Relaxed structures from a DFT study of C on Se's site in free-standing monolayer 2H-MoSe2

They can include metastable forms and reference structures, such as a clean host or a free molecule. Learned potentials proposed many of the starting structures, and made any amorphous part.

A slab (CMo36Se71, charge +2), relaxed in r2SCAN+rVV10:
108
Lattice="19.822 0 0 -9.911 17.1663 0 0 0 19" pbc="T T F"
Se 0 1.907 7.717
Se 3.329 1.904 7.876
Se 6.622 1.91 7.942
Se 13.201 1.91 7.944
Se 16.493 1.904 7.878
Se -1.669 4.809 7.863
Se 1.669 4.809 7.862
Se 4.966 4.769 7.932
Se 14.856 4.769 7.933
Se -3.309 7.645 7.937
Se 3.31 7.645 7.937
Se 0 7.651 7.917
Se -1.657 10.501 7.944
Se 1.657 10.501 7.944
Se -6.602 13.339 7.936
Se -3.295 13.35 7.947
Se 0 13.349 7.948
Se 3.296 13.35 7.948
Se 6.602 13.339 7.937
Se 9.911 13.337 7.928
Se -8.227 16.186 7.873
Se -4.933 16.197 7.92
Se -1.648 16.214 7.949
Se 4.933 16.197 7.921
Se 8.227 16.187 7.874
Se 9.911 1.904 7.954
Se 8.261 4.769 7.957
Se 11.561 4.768 7.957
Se 6.615 7.632 7.954
Se 9.911 7.622 7.959
Se 13.207 7.632 7.954
Se -4.957 10.486 7.95
Se 4.957 10.486 7.951
Se 8.255 10.485 7.954
Se 11.567 10.485 7.953
Se 1.649 16.214 7.95
Mo 0.001 0.017 9.474
Mo -1.617 2.865 9.471
Mo 1.617 2.864 9.469
Mo 0 5.71 9.54
Mo 3.309 -0.001 9.552
Mo 6.6 0.003 9.599
Mo 13.222 0.003 9.601
Mo 16.513 -0.001 9.554
Mo 4.936 2.846 9.577
Mo 14.887 2.846 9.578
Mo 8.264 2.859 9.615
Mo 11.558 2.859 9.616
Mo -3.295 5.715 9.571
Mo 3.295 5.715 9.57
Mo 6.601 5.723 9.608
Mo 9.911 5.717 9.621
Mo 13.22 5.723 9.609
Mo -1.647 8.587 9.593
Mo 1.647 8.587 9.593
Mo 4.955 8.578 9.61
Mo 8.265 8.583 9.619
Mo 11.557 8.582 9.619
Mo 14.867 8.578 9.61
Mo -6.604 11.448 9.61
Mo -3.309 11.445 9.609
Mo 0 11.441 9.608
Mo 3.309 11.445 9.61
Mo 6.604 11.448 9.611
Mo 9.911 11.442 9.606
Mo -8.262 14.319 9.572
Mo -4.958 14.303 9.596
Mo -1.646 14.307 9.61
Mo 1.646 14.307 9.61
Mo 4.959 14.302 9.598
Mo 8.262 14.319 9.573
Mo 0 17.164 9.614
C -0.001 1.878 10.217
Se 3.218 1.908 11.194
Se 16.605 1.908 11.196
Se -1.616 4.714 11.196
Se 1.617 4.713 11.195
Se 4.93 4.753 11.244
Se 14.891 4.754 11.245
Se 0 7.597 11.235
Se 9.911 13.372 11.244
Se -4.976 16.219 11.245
Se 4.976 16.219 11.247
Se -8.288 16.272 11.198
Se 8.29 16.273 11.199
Se 6.585 1.91 11.257
Se 9.911 1.902 11.279
Se 13.237 1.91 11.258
Se 8.249 4.766 11.276
Se 11.573 4.766 11.276
Se -3.288 7.612 11.251
Se 3.288 7.612 11.251
Se 6.605 7.626 11.274
Se 9.911 7.624 11.283
Se 13.217 7.627 11.274
Se -4.956 10.487 11.272
Se -1.653 10.485 11.265
Se 1.653 10.485 11.265
Se 4.956 10.487 11.272
Se 8.258 10.498 11.273
Se 11.565 10.498 11.272
Se 0 13.346 11.272
Se -6.622 13.372 11.255
Se -3.307 13.357 11.265
Se 3.307 13.357 11.266
Se 6.623 13.371 11.256
Se -1.662 16.217 11.268
Se 1.662 16.216 11.268

A slab (CMo36Se71, charge +2, net moment 2 μB), relaxed in r2SCAN+rVV10:
108
Lattice="19.822 0 0 -9.911 17.1663 0 0 0 19" pbc="T T F"
Se 0 1.906 7.715
Se 3.34 1.898 7.874
Se 6.622 1.907 7.941
Se 13.2 1.907 7.94
Se 16.482 1.898 7.871
Se -1.662 4.803 7.872
Se 1.662 4.804 7.873
Se 4.964 4.773 7.934
Se 14.857 4.773 7.932
Se -3.311 7.641 7.94
Se 3.311 7.641 7.942
Se 0 7.655 7.921
Se -1.653 10.497 7.95
Se -6.601 13.339 7.941
Se -3.298 13.346 7.95
Se 6.6 13.338 7.941
Se 9.911 13.34 7.934
Se -8.234 16.185 7.873
Se -4.933 16.199 7.921
Se -1.645 16.21 7.95
Se 1.645 16.209 7.95
Se 4.933 16.199 7.922
Se 8.233 16.184 7.872
Se 9.91 1.908 7.954
Se 8.263 4.769 7.958
Se 11.558 4.769 7.956
Se 6.611 7.632 7.958
Se 9.91 7.629 7.961
Se 13.211 7.632 7.956
Se -4.957 10.489 7.953
Se 1.654 10.497 7.95
Se 4.956 10.489 7.955
Se 8.258 10.485 7.958
Se 11.564 10.485 7.957
Se 3.298 13.346 7.95
Se 0 13.351 7.951
Mo -0.002 0.026 9.47
Mo -1.63 2.846 9.47
Mo 1.627 2.847 9.473
Mo 3.305 -0.001 9.552
Mo 6.605 -0.001 9.6
Mo 9.911 0.001 9.614
Mo 13.216 0 9.599
Mo 16.52 0 9.55
Mo 4.941 2.852 9.576
Mo 8.259 2.859 9.614
Mo 11.563 2.858 9.614
Mo 14.881 2.851 9.574
Mo -3.289 5.713 9.575
Mo 0 5.722 9.551
Mo 3.289 5.713 9.576
Mo 6.604 5.72 9.611
Mo 9.911 5.723 9.621
Mo 13.217 5.72 9.609
Mo -4.953 8.583 9.613
Mo -1.652 8.581 9.599
Mo 1.65 8.581 9.6
Mo 4.954 8.583 9.615
Mo 8.261 8.582 9.622
Mo 11.561 8.581 9.621
Mo -6.606 11.445 9.614
Mo -3.306 11.442 9.613
Mo 0 11.446 9.612
Mo 3.305 11.443 9.614
Mo 6.606 11.445 9.615
Mo 9.911 11.446 9.61
Mo -8.259 14.321 9.576
Mo -4.957 14.306 9.599
Mo -1.65 14.304 9.612
Mo 1.65 14.303 9.612
Mo 4.956 14.305 9.6
Mo 8.259 14.322 9.576
C 0 1.906 10.221
Se 3.23 1.904 11.198
Se 16.592 1.905 11.197
Se -1.613 4.704 11.196
Se 1.612 4.705 11.198
Se 4.931 4.754 11.247
Se 14.89 4.754 11.245
Se -0.001 7.605 11.245
Se 9.911 13.378 11.246
Se -4.977 16.224 11.246
Se 4.977 16.225 11.244
Se -8.295 16.278 11.197
Se 8.294 16.278 11.198
Se 6.583 1.907 11.258
Se 9.911 1.906 11.277
Se 13.239 1.907 11.257
Se 8.252 4.765 11.277
Se 11.57 4.765 11.276
Se -3.292 7.608 11.257
Se 3.291 7.608 11.258
Se 6.601 7.624 11.277
Se 9.911 7.629 11.285
Se 13.221 7.624 11.275
Se -4.955 10.49 11.277
Se -1.651 10.482 11.268
Se 1.651 10.482 11.269
Se 4.955 10.49 11.278
Se 8.26 10.498 11.277
Se 11.562 10.497 11.276
Se -6.62 13.371 11.258
Se -3.31 13.355 11.269
Se 0 13.351 11.276
Se 3.309 13.356 11.269
Se 6.619 13.372 11.258
Se -1.659 16.215 11.269
Se 1.659 16.215 11.269

A slab (CMo36Se71, charge +1, net moment 1 μB), relaxed in r2SCAN+rVV10:
108
Lattice="19.822 0 0 -9.911 17.1663 0 0 0 19" pbc="T T F"
Se 0.001 1.906 7.715
Se 3.334 1.9 7.885
Se 6.622 1.908 7.947
Se 13.2 1.907 7.946
Se 16.488 1.902 7.882
Se -1.665 4.804 7.877
Se 1.665 4.806 7.877
Se 4.965 4.77 7.939
Se 14.859 4.77 7.939
Se -3.309 7.644 7.944
Se 3.31 7.643 7.944
Se 0.001 7.653 7.925
Se -6.601 13.34 7.946
Se 6.601 13.34 7.945
Se 9.913 13.341 7.938
Se -8.232 16.189 7.884
Se -4.932 16.199 7.928
Se 4.934 16.199 7.927
Se 8.232 16.186 7.882
Se 9.912 1.907 7.961
Se 8.262 4.769 7.963
Se 11.561 4.77 7.963
Se 6.613 7.632 7.961
Se 9.913 7.626 7.968
Se 13.21 7.631 7.962
Se -4.956 10.488 7.96
Se -1.655 10.499 7.953
Se 1.655 10.5 7.953
Se 4.958 10.488 7.959
Se 8.258 10.486 7.962
Se 11.565 10.487 7.962
Se -3.297 13.349 7.955
Se 3.297 13.348 7.954
Se 0.001 13.351 7.957
Se -1.647 16.211 7.956
Se 1.646 16.213 7.955
Mo -0.003 0.033 9.479
Mo -1.615 2.848 9.476
Mo 1.615 2.851 9.478
Mo 6.604 0.003 9.605
Mo 9.91 -0.001 9.618
Mo 13.219 0.001 9.603
Mo 16.517 0 9.556
Mo 4.941 2.849 9.582
Mo 14.88 2.848 9.58
Mo 8.26 2.859 9.619
Mo 11.564 2.861 9.619
Mo -3.29 5.718 9.578
Mo 0 5.717 9.551
Mo 3.294 5.716 9.578
Mo 6.603 5.722 9.614
Mo 9.911 5.719 9.625
Mo 13.22 5.72 9.614
Mo -4.954 8.58 9.617
Mo -1.649 8.584 9.601
Mo 1.65 8.585 9.601
Mo 4.954 8.579 9.616
Mo 8.262 8.582 9.624
Mo 11.562 8.584 9.625
Mo -6.605 11.447 9.618
Mo -3.306 11.446 9.617
Mo -0.001 11.443 9.615
Mo 3.307 11.444 9.616
Mo 6.607 11.448 9.616
Mo 9.911 11.446 9.613
Mo -8.259 14.321 9.581
Mo -4.957 14.305 9.604
Mo -1.649 14.305 9.616
Mo 1.65 14.307 9.616
Mo 4.955 14.305 9.602
Mo 8.261 14.318 9.579
Mo -6.602 17.164 9.559
C 0.004 1.895 10.242
Se 3.224 1.907 11.199
Se 16.598 1.907 11.198
Se -1.614 4.707 11.198
Se 1.615 4.71 11.199
Se 4.931 4.754 11.249
Se 14.893 4.753 11.248
Se 0.001 7.602 11.243
Se 9.912 13.377 11.25
Se 4.977 16.222 11.247
Se -8.293 16.278 11.201
Se 8.291 16.275 11.2
Se 6.585 1.909 11.262
Se 9.912 1.905 11.279
Se 13.238 1.907 11.261
Se 8.25 4.765 11.279
Se 11.573 4.766 11.279
Se -3.289 7.611 11.258
Se 3.289 7.611 11.258
Se 6.603 7.626 11.278
Se 9.912 7.627 11.285
Se 13.22 7.624 11.278
Se -4.954 10.488 11.277
Se -1.652 10.483 11.27
Se 1.652 10.485 11.27
Se 4.956 10.489 11.276
Se 8.259 10.498 11.278
Se 11.563 10.499 11.278
Se 0.001 13.349 11.275
Se -6.62 13.371 11.261
Se -3.308 13.357 11.271
Se 3.308 13.356 11.271
Se 6.62 13.373 11.26
Se -4.974 16.222 11.25
Se -1.66 16.216 11.272
Se 1.661 16.217 11.271

A slab (CMo36Se71), relaxed in r2SCAN+rVV10:
108
Lattice="19.822 0 0 -9.911 17.1663 0 0 0 19" pbc="T T F"
Se 0.001 1.907 7.711
Se 3.337 1.897 7.893
Se 16.486 1.897 7.893
Se -1.659 4.802 7.893
Se 1.66 4.802 7.893
Se 4.961 4.771 7.947
Se 14.862 4.771 7.947
Se 0.001 7.656 7.935
Se 9.912 13.345 7.947
Se -8.233 16.189 7.893
Se -4.932 16.199 7.935
Se 4.933 16.199 7.935
Se 8.234 16.189 7.893
Se 6.622 1.905 7.954
Se 9.912 1.908 7.97
Se 13.201 1.905 7.954
Se 8.262 4.769 7.971
Se 11.561 4.769 7.971
Se -3.308 7.642 7.954
Se 3.31 7.642 7.954
Se 6.61 7.631 7.971
Se 9.912 7.629 7.977
Se 13.213 7.631 7.971
Se -4.956 10.49 7.97
Se -1.653 10.498 7.963
Se 1.654 10.498 7.963
Se 4.957 10.49 7.97
Se 8.26 10.487 7.971
Se 11.564 10.487 7.971
Se -6.598 13.34 7.954
Se -3.297 13.346 7.963
Se 3.298 13.346 7.963
Se 6.599 13.34 7.954
Se 0.001 13.351 7.967
Se -1.644 16.21 7.963
Se 1.645 16.21 7.963
Mo 0 0.049 9.486
Mo -1.608 2.836 9.485
Mo 1.609 2.836 9.486
Mo 6.608 -0.002 9.611
Mo 9.912 0 9.625
Mo 13.215 -0.002 9.61
Mo 4.945 2.851 9.587
Mo 8.257 2.86 9.625
Mo 11.567 2.86 9.625
Mo 14.878 2.851 9.587
Mo -3.29 5.717 9.587
Mo 0 5.726 9.563
Mo 3.291 5.717 9.587
Mo 6.603 5.719 9.621
Mo 9.912 5.721 9.632
Mo 13.22 5.719 9.621
Mo -4.953 8.58 9.625
Mo -1.65 8.583 9.61
Mo 1.651 8.583 9.61
Mo 4.954 8.58 9.625
Mo 8.259 8.583 9.632
Mo 11.565 8.583 9.632
Mo -6.608 11.447 9.625
Mo -3.303 11.444 9.625
Mo 0.001 11.444 9.624
Mo 3.304 11.444 9.625
Mo 6.609 11.447 9.625
Mo 9.912 11.45 9.621
Mo -8.256 14.319 9.587
Mo -4.954 14.306 9.611
Mo -1.651 14.305 9.624
Mo 1.652 14.305 9.624
Mo 4.955 14.306 9.61
Mo 8.257 14.319 9.587
Mo -6.603 17.164 9.563
Mo 6.605 17.164 9.563
C 0 1.907 10.271
Se 3.23 1.904 11.203
Se 16.593 1.904 11.203
Se -1.612 4.705 11.203
Se 1.613 4.706 11.203
Se -8.293 16.278 11.203
Se 8.294 16.278 11.203
Se 6.585 1.905 11.267
Se 9.912 1.907 11.283
Se 13.239 1.905 11.267
Se 4.93 4.753 11.255
Se 8.252 4.765 11.284
Se 11.572 4.765 11.284
Se 14.893 4.753 11.255
Se -3.29 7.61 11.266
Se 0.001 7.608 11.253
Se 3.291 7.61 11.267
Se 6.601 7.623 11.284
Se 9.912 7.629 11.289
Se 13.222 7.623 11.284
Se -4.955 10.49 11.283
Se -1.65 10.483 11.278
Se 1.652 10.483 11.278
Se 4.956 10.49 11.283
Se 8.262 10.499 11.284
Se 11.562 10.499 11.284
Se -6.617 13.372 11.267
Se -3.309 13.355 11.278
Se 0.001 13.351 11.282
Se 3.31 13.355 11.278
Se 6.618 13.372 11.267
Se 9.911 13.381 11.255
Se -4.974 16.223 11.254
Se -1.658 16.215 11.278
Se 1.659 16.215 11.278
Se 4.975 16.223 11.253

A slab (CMo36Se71), relaxed in HSE06:
108
Lattice="19.6876 0 0 -9.8438 17.05 0 0 0 19" pbc="T T F"
Se 0 1.894 7.733
Se 3.322 1.886 7.875
Se 6.579 1.893 7.942
Se 13.109 1.893 7.942
Se 16.366 1.886 7.875
Se 4.93 4.741 7.937
Se 14.757 4.741 7.938
Se -1.654 4.775 7.875
Se 1.654 4.775 7.875
Se -3.288 7.593 7.942
Se 0 7.604 7.925
Se 3.289 7.593 7.942
Se -6.553 13.247 7.942
Se 6.553 13.247 7.942
Se 9.844 13.251 7.938
Se -8.176 16.072 7.875
Se -4.899 16.089 7.925
Se 4.899 16.089 7.925
Se 8.176 16.072 7.875
Se 9.844 1.896 7.961
Se 8.207 4.738 7.961
Se 11.481 4.738 7.961
Se 6.566 7.58 7.961
Se 9.844 7.578 7.969
Se 13.122 7.58 7.962
Se -4.923 10.419 7.961
Se -1.642 10.427 7.953
Se 1.642 10.427 7.953
Se 4.923 10.419 7.961
Se 8.203 10.415 7.962
Se 11.485 10.415 7.962
Se -3.275 13.256 7.953
Se 0 13.261 7.958
Se 3.275 13.256 7.953
Se -1.633 16.1 7.953
Se 1.633 16.1 7.953
Mo 0 0.025 9.463
Mo 3.281 0 9.541
Mo 16.407 0 9.542
Mo -1.618 2.829 9.463
Mo 1.619 2.829 9.463
Mo 0 5.682 9.542
Mo 6.563 0 9.592
Mo 9.844 -0.001 9.608
Mo 13.125 0 9.592
Mo 4.914 2.832 9.569
Mo 8.2 2.841 9.608
Mo 11.487 2.841 9.608
Mo 14.774 2.832 9.569
Mo -3.268 5.681 9.569
Mo 3.269 5.681 9.569
Mo 6.559 5.681 9.604
Mo 9.844 5.682 9.616
Mo 13.129 5.681 9.605
Mo -4.92 8.523 9.608
Mo -1.641 8.525 9.592
Mo 1.641 8.525 9.592
Mo 4.92 8.523 9.608
Mo 8.202 8.525 9.616
Mo 11.486 8.525 9.616
Mo -6.564 11.369 9.608
Mo -3.281 11.367 9.608
Mo 0 11.366 9.607
Mo 3.281 11.367 9.608
Mo 6.564 11.369 9.608
Mo 9.844 11.37 9.605
Mo -8.199 14.22 9.569
Mo -4.922 14.208 9.592
Mo -1.641 14.208 9.606
Mo 1.641 14.208 9.606
Mo 4.922 14.208 9.592
Mo 8.199 14.22 9.569
C 0 1.894 10.208
Se 3.21 1.892 11.179
Se 6.54 1.893 11.242
Se 13.148 1.893 11.242
Se 16.477 1.892 11.179
Se -1.603 4.676 11.179
Se 1.604 4.676 11.179
Se 4.897 4.721 11.229
Se 14.791 4.721 11.229
Se -3.269 7.558 11.242
Se 0 7.553 11.225
Se 3.269 7.558 11.242
Se -6.573 13.282 11.242
Se 6.573 13.281 11.242
Se 9.844 13.29 11.23
Se -4.944 16.115 11.225
Se 4.944 16.115 11.225
Se -8.237 16.165 11.179
Se 8.237 16.165 11.179
Se 9.844 1.894 11.258
Se 8.195 4.733 11.261
Se 11.493 4.733 11.261
Se 6.556 7.572 11.261
Se 9.844 7.578 11.267
Se 13.132 7.572 11.261
Se -4.922 10.419 11.259
Se -1.639 10.412 11.254
Se 1.64 10.412 11.254
Se 4.922 10.419 11.259
Se 8.205 10.428 11.261
Se 11.483 10.428 11.261
Se -3.287 13.266 11.253
Se 0 13.261 11.257
Se 3.288 13.266 11.253
Se -1.648 16.106 11.253
Se 1.648 16.106 11.253

A slab (CMo36Se71, charge -1, net moment 1 μB), relaxed in r2SCAN+rVV10:
108
Lattice="19.822 0 0 -9.911 17.1663 0 0 0 19" pbc="T T F"
Se 0.001 1.907 7.693
Se 3.318 1.902 7.921
Se 16.505 1.902 7.92
Se -1.654 4.783 7.92
Se 1.655 4.783 7.921
Se -8.247 16.203 7.92
Se 8.248 16.203 7.92
Se 6.613 1.904 7.975
Se 9.912 1.906 7.991
Se 13.21 1.904 7.975
Se 4.959 4.77 7.967
Se 8.261 4.767 7.992
Se 11.562 4.767 7.992
Se 14.864 4.77 7.967
Se -3.303 7.635 7.975
Se 0.001 7.645 7.958
Se 3.305 7.635 7.975
Se 6.608 7.631 7.992
Se 9.912 7.629 7.998
Se 13.216 7.631 7.992
Se -4.954 10.491 7.991
Se -1.651 10.495 7.986
Se 1.653 10.495 7.986
Se 4.955 10.491 7.991
Se 8.258 10.49 7.992
Se 11.565 10.49 7.992
Se -6.602 13.348 7.975
Se -3.299 13.349 7.986
Se 3.3 13.349 7.986
Se 6.603 13.348 7.975
Se 9.912 13.348 7.967
Se 0.001 13.351 7.99
Se -4.941 16.205 7.958
Se -1.647 16.21 7.986
Se 1.648 16.21 7.986
Se 4.943 16.205 7.958
Mo 0 0.105 9.515
Mo -1.56 2.808 9.515
Mo 1.561 2.808 9.515
Mo 3.301 0.002 9.587
Mo 9.912 -0.001 9.646
Mo 16.522 0.002 9.587
Mo 4.943 2.858 9.61
Mo 8.254 2.857 9.644
Mo 11.569 2.857 9.645
Mo 14.88 2.858 9.61
Mo -3.294 5.712 9.61
Mo 0.001 5.718 9.587
Mo 3.296 5.712 9.61
Mo 6.602 5.718 9.641
Mo 13.222 5.718 9.641
Mo -4.949 8.58 9.644
Mo -1.647 8.58 9.632
Mo 1.649 8.58 9.632
Mo 4.95 8.58 9.644
Mo -3.302 11.445 9.646
Mo 0.001 11.444 9.645
Mo 3.303 11.445 9.646
Mo -6.606 11.451 9.644
Mo 6.607 11.451 9.644
Mo 9.912 11.451 9.641
Mo -8.263 14.317 9.61
Mo -4.956 14.31 9.632
Mo -1.651 14.305 9.645
Mo 1.652 14.305 9.645
Mo 4.957 14.31 9.632
Mo 8.264 14.317 9.61
Mo -3.308 17.164 9.632
Mo 3.309 17.164 9.632
Mo 9.912 5.719 9.651
Mo 8.258 8.584 9.651
Mo 11.566 8.584 9.651
C 0.001 1.907 10.445
Se 3.217 1.912 11.228
Se 16.606 1.912 11.228
Se -1.611 4.69 11.228
Se 1.613 4.69 11.228
Se -8.306 16.286 11.228
Se 8.307 16.286 11.228
Se 6.579 1.906 11.287
Se 9.912 1.906 11.301
Se 13.245 1.906 11.287
Se 4.93 4.753 11.278
Se 8.251 4.764 11.302
Se 11.573 4.764 11.302
Se 14.894 4.753 11.278
Se -3.287 7.604 11.287
Se 0.001 7.598 11.275
Se 3.289 7.604 11.287
Se 6.6 7.624 11.302
Se 9.912 7.629 11.307
Se 13.224 7.624 11.302
Se -4.954 10.491 11.301
Se -1.65 10.481 11.298
Se 1.651 10.481 11.298
Se 4.955 10.491 11.301
Se 8.26 10.5 11.302
Se 11.563 10.5 11.302
Se -6.62 13.377 11.287
Se -3.31 13.357 11.298
Se 0.001 13.351 11.302
Se 3.312 13.357 11.298
Se 6.622 13.377 11.287
Se 9.912 13.382 11.278
Se -4.982 16.228 11.275
Se -1.66 16.216 11.298
Se 1.661 16.216 11.298
Se 4.983 16.228 11.275

A slab (CMo36Se71, charge -1, net moment 1 μB), relaxed in HSE06:
108
Lattice="19.6876 0 0 -9.8438 17.05 0 0 0 19" pbc="T T F"
Se 0.001 1.894 7.706
Se 3.296 1.889 7.922
Se 16.392 1.888 7.922
Se -1.642 4.751 7.922
Se 1.643 4.752 7.922
Se -8.191 16.093 7.922
Se 8.191 16.093 7.922
Se 6.568 1.892 7.977
Se 9.844 1.894 7.993
Se 13.121 1.892 7.978
Se 4.926 4.738 7.969
Se 8.205 4.735 7.993
Se 11.484 4.735 7.993
Se 14.762 4.738 7.969
Se -3.281 7.583 7.978
Se 0 7.594 7.96
Se 3.282 7.584 7.977
Se 6.563 7.58 7.993
Se 9.844 7.578 7.999
Se 13.126 7.579 7.994
Se -4.921 10.42 7.993
Se -1.641 10.424 7.988
Se 1.641 10.424 7.988
Se 4.921 10.42 7.993
Se 8.202 10.419 7.993
Se 11.486 10.419 7.993
Se -6.558 13.258 7.977
Se -3.277 13.258 7.988
Se 0 13.261 7.991
Se 3.277 13.258 7.988
Se 6.558 13.258 7.977
Se 9.844 13.257 7.969
Se -4.908 16.095 7.96
Se -1.636 16.1 7.988
Se 1.636 16.1 7.988
Se 4.908 16.095 7.96
Mo 0 0.101 9.51
Mo -1.553 2.79 9.509
Mo 1.552 2.791 9.51
Mo 3.279 0.002 9.581
Mo 6.558 -0.001 9.627
Mo 9.844 -0.001 9.64
Mo 16.408 0.001 9.582
Mo 4.909 2.841 9.605
Mo 8.198 2.838 9.639
Mo 11.49 2.838 9.639
Mo 14.78 2.84 9.605
Mo -3.273 5.672 9.605
Mo 0 5.681 9.582
Mo 3.274 5.673 9.605
Mo 6.557 5.68 9.635
Mo 9.844 5.681 9.645
Mo 13.131 5.68 9.635
Mo -4.916 8.522 9.639
Mo -1.637 8.522 9.627
Mo 1.637 8.522 9.627
Mo 4.917 8.522 9.639
Mo 8.202 8.526 9.645
Mo 11.487 8.526 9.645
Mo -6.562 11.373 9.639
Mo -3.28 11.367 9.64
Mo 0 11.367 9.64
Mo 3.281 11.367 9.641
Mo 6.562 11.373 9.639
Mo 9.844 11.373 9.635
Mo -8.209 14.22 9.605
Mo -4.922 14.213 9.627
Mo -1.64 14.208 9.64
Mo 1.641 14.208 9.64
Mo 4.923 14.213 9.627
Mo 8.208 14.22 9.605
Mo 3.286 17.048 9.627
C 0 1.894 10.44
Se 3.196 1.899 11.216
Se 16.493 1.898 11.216
Se -1.601 4.659 11.216
Se 1.602 4.66 11.216
Se -8.249 16.175 11.216
Se 8.25 16.175 11.216
Se 6.533 1.894 11.274
Se 9.844 1.894 11.289
Se 13.155 1.894 11.274
Se 4.897 4.721 11.265
Se 8.195 4.732 11.289
Se 11.494 4.732 11.289
Se 14.792 4.721 11.266
Se 0 7.547 11.263
Se -3.266 7.552 11.274
Se 3.266 7.553 11.274
Se 6.555 7.572 11.289
Se 9.844 7.578 11.294
Se 13.134 7.572 11.289
Se -4.921 10.42 11.289
Se -1.639 10.41 11.285
Se 1.64 10.41 11.285
Se 4.922 10.42 11.289
Se 8.204 10.429 11.289
Se 11.484 10.429 11.289
Se -6.577 13.287 11.274
Se -3.288 13.267 11.285
Se 0 13.261 11.29
Se 3.289 13.267 11.285
Se 6.577 13.286 11.274
Se 9.844 13.291 11.266
Se -4.948 16.118 11.263
Se -1.649 16.106 11.285
Se 1.649 16.106 11.285
Se 4.948 16.118 11.263

A slab (CMo36Se71, charge -2), relaxed in r2SCAN+rVV10:
108
Lattice="19.822 0 0 -9.911 17.1663 0 0 0 19" pbc="T T F"
Se 0.001 1.909 7.676
Se 3.306 1.911 7.95
Se -1.655 4.768 7.95
Se 1.657 4.769 7.949
Se 6.61 1.902 7.994
Se 9.912 1.903 8.012
Se 13.214 1.902 7.995
Se 16.518 1.911 7.95
Se 4.962 4.772 7.987
Se 8.262 4.764 8.011
Se 11.562 4.764 8.011
Se 14.862 4.772 7.987
Se -3.299 7.634 7.995
Se 0.001 7.632 7.983
Se 3.301 7.634 7.994
Se 6.606 7.632 8.011
Se 9.912 7.629 8.017
Se 13.218 7.632 8.011
Se -4.951 10.492 8.012
Se -1.649 10.494 8.009
Se 1.651 10.494 8.009
Se 4.953 10.493 8.012
Se 8.256 10.491 8.011
Se 11.568 10.49 8.011
Se 9.912 13.343 7.987
Se -6.601 13.352 7.995
Se -3.3 13.352 8.009
Se 0.001 13.352 8.012
Se 3.302 13.352 8.009
Se 6.603 13.352 7.995
Se -8.264 16.209 7.951
Se -4.954 16.211 7.984
Se -1.65 16.209 8.009
Se 1.652 16.21 8.009
Se 4.956 16.212 7.984
Se 8.265 16.209 7.952
Mo -1.518 2.786 9.55
Mo 1.521 2.786 9.549
Mo 3.292 0.006 9.613
Mo 16.532 0.007 9.614
Mo 0.001 0.158 9.552
Mo 4.955 2.868 9.634
Mo 14.869 2.868 9.634
Mo 0.001 5.709 9.613
Mo 3.31 5.718 9.634
Mo 16.514 5.717 9.634
Mo 8.268 14.301 9.635
Mo 11.556 14.3 9.634
Mo 8.254 2.853 9.664
Mo 11.57 2.853 9.664
Mo 6.605 5.72 9.659
Mo 9.912 5.718 9.669
Mo 13.219 5.72 9.659
Mo -4.945 8.581 9.664
Mo -1.645 8.578 9.654
Mo 1.647 8.578 9.654
Mo 4.947 8.582 9.664
Mo 8.256 8.585 9.669
Mo 11.567 8.585 9.669
Mo -3.3 11.445 9.667
Mo 0.001 11.445 9.667
Mo 3.302 11.446 9.667
Mo 9.912 11.447 9.66
Mo -6.603 11.453 9.664
Mo 6.605 11.453 9.664
Mo -4.957 14.313 9.655
Mo -1.651 14.305 9.667
Mo 1.653 14.305 9.667
Mo 4.959 14.313 9.655
Mo -3.311 17.164 9.654
Mo 0.001 17.163 9.667
Mo 3.313 17.164 9.655
C 0.001 1.91 10.525
Se 3.216 1.924 11.253
Se 6.579 1.905 11.31
Se 9.912 1.905 11.32
Se 13.245 1.906 11.31
Se 16.608 1.924 11.254
Se -1.62 4.684 11.253
Se 1.623 4.684 11.253
Se 4.936 4.757 11.3
Se 8.252 4.762 11.32
Se 11.572 4.763 11.32
Se 14.888 4.757 11.3
Se -3.287 7.605 11.31
Se 0.001 7.589 11.298
Se 3.289 7.605 11.31
Se 6.599 7.625 11.32
Se 9.912 7.629 11.323
Se 13.225 7.625 11.32
Se -4.953 10.491 11.32
Se -1.649 10.48 11.319
Se 1.651 10.48 11.319
Se 4.955 10.491 11.321
Se 8.259 10.499 11.32
Se 11.565 10.499 11.32
Se -6.62 13.377 11.311
Se -3.311 13.359 11.319
Se 0.001 13.352 11.324
Se 3.313 13.359 11.319
Se 6.622 13.377 11.311
Se 9.912 13.373 11.301
Se -4.991 16.233 11.298
Se -1.661 16.216 11.319
Se 1.663 16.216 11.319
Se 4.993 16.233 11.298
Se -8.318 16.28 11.254
Se 8.32 16.28 11.254
